Relaxed structures from a DFT study of the Σ25 (430)[001] symmetric tilt grain boundary in fcc Cu

They can include metastable forms and reference structures, such as a clean host or a free molecule. Learned potentials proposed many of the starting structures, and made any amorphous part.

The cleaved cell (Cu138), relaxed in r2SCAN:
138
Lattice="7.1513 0 0 1.7878 8.9391 0 0 0 38.0379" pbc="T T F"
Cu 3.578 1.777 6.385
Cu 5.365 8.254 6.651
Cu 5.365 5.755 6.942
Cu 1.776 3.179 7.329
Cu 5.362 3.248 7.3
Cu 1.748 0.716 7.614
Cu 5.398 0.735 7.615
Cu 3.548 7.162 7.897
Cu 7.174 7.164 7.905
Cu 3.55 4.66 8.226
Cu 7.167 4.654 8.235
Cu 3.579 2.186 8.722
Cu 7.141 2.157 8.651
Cu 1.783 8.586 8.955
Cu 5.364 8.61 9.029
Cu 1.788 6.075 9.246
Cu 5.356 6.082 9.315
Cu 1.775 3.606 9.745
Cu 5.371 3.594 9.761
Cu 1.768 1.1 10.117
Cu 5.379 1.101 10.114
Cu 3.557 7.522 10.371
Cu 7.165 7.519 10.381
Cu 7.154 5.016 10.735
Cu 3.569 5.006 10.757
Cu 3.572 2.521 11.205
Cu 7.151 2.537 11.213
Cu 3.577 0.028 11.496
Cu 7.145 0.027 11.493
Cu 1.797 6.433 11.761
Cu 5.348 6.44 11.765
Cu 1.796 3.944 12.266
Cu 5.35 3.946 12.272
Cu 1.777 1.472 12.64
Cu 5.368 1.468 12.643
Cu 3.573 7.895 12.843
Cu 7.148 7.879 12.857
Cu 7.147 5.358 13.167
Cu 3.574 5.355 13.278
Cu 3.574 2.883 13.756
Cu 7.146 2.922 13.784
Cu 3.566 0.4 13.996
Cu 7.153 0.404 13.995
Cu 1.817 6.797 14.199
Cu 5.329 6.797 14.206
Cu 1.815 4.298 14.839
Cu 5.33 4.3 14.852
Cu 1.767 1.837 15.192
Cu 5.378 1.84 15.199
Cu 3.57 8.231 15.319
Cu 7.151 8.264 15.301
Cu 7.152 5.74 15.491
Cu 3.571 5.68 15.838
Cu 3.571 3.199 16.356
Cu 3.567 0.695 16.511
Cu 7.154 0.74 16.519
Cu 7.15 3.381 16.463
Cu 1.771 7.089 16.591
Cu 5.375 7.077 16.599
Cu 1.784 2.083 17.771
Cu 5.363 2.075 17.771
Cu 2.151 4.687 17.772
Cu 5.004 4.676 17.763
Cu 7.152 5.754 17.768
Cu 3.569 8.393 17.767
Cu 7.156 8.424 17.766
Cu 1.774 7.088 18.933
Cu 5.378 7.08 18.941
Cu 3.57 0.697 19.027
Cu 7.157 0.743 19.017
Cu 7.151 3.387 19.067
Cu 3.574 3.2 19.189
Cu 3.575 5.681 19.702
Cu 7.154 5.741 20.046
Cu 3.572 8.234 20.216
Cu 7.158 8.268 20.231
Cu 5.384 1.843 20.346
Cu 1.771 1.837 20.351
Cu 1.819 4.298 20.699
Cu 5.335 4.301 20.693
Cu 1.824 6.797 21.324
Cu 5.334 6.802 21.33
Cu 3.572 0.404 21.54
Cu 7.16 0.408 21.542
Cu 3.58 2.886 21.787
Cu 7.153 2.925 21.756
Cu 3.58 5.356 22.258
Cu 7.153 5.359 22.371
Cu 3.577 7.9 22.689
Cu 7.158 7.883 22.671
Cu 1.784 1.478 22.906
Cu 5.374 1.471 22.903
Cu 1.8 3.947 23.277
Cu 5.358 3.945 23.279
Cu 1.802 6.44 23.759
Cu 5.356 6.442 23.764
Cu 3.584 0.029 24.037
Cu 7.152 0.032 24.042
Cu 3.581 2.525 24.341
Cu 7.154 2.537 24.339
Cu 3.579 5.009 24.767
Cu 7.156 5.008 24.805
Cu 7.158 7.521 25.142
Cu 3.578 7.528 25.153
Cu 1.793 1.102 25.429
Cu 5.369 1.099 25.43
Cu 1.795 3.59 25.807
Cu 5.366 3.587 25.81
Cu 1.794 6.084 26.233
Cu 5.368 6.083 26.23
Cu 1.79 8.601 26.537
Cu 5.373 8.598 26.535
Cu 3.587 2.167 26.867
Cu 7.152 2.163 26.87
Cu 7.143 4.647 27.293
Cu 3.594 4.66 27.271
Cu 3.6 7.165 27.633
Cu 7.138 7.162 27.63
Cu 1.81 0.735 27.932
Cu 5.353 0.741 27.938
Cu 1.805 3.23 28.299
Cu 5.353 3.232 28.358
Cu 1.788 5.731 28.692
Cu 5.369 5.717 28.753
Cu 1.799 8.247 28.995
Cu 5.368 8.231 29.079
Cu 7.128 1.829 29.342
Cu 3.602 1.803 29.402
Cu 3.593 4.292 29.76
Cu 7.116 4.288 29.79
Cu 3.612 6.798 30.108
Cu 7.124 6.792 30.115
Cu 1.837 0.379 30.415
Cu 5.356 0.352 30.395
Cu 1.773 2.882 30.724
Cu 1.794 5.383 31.06
Cu 1.793 7.873 31.367
Cu 7.193 1.378 31.653
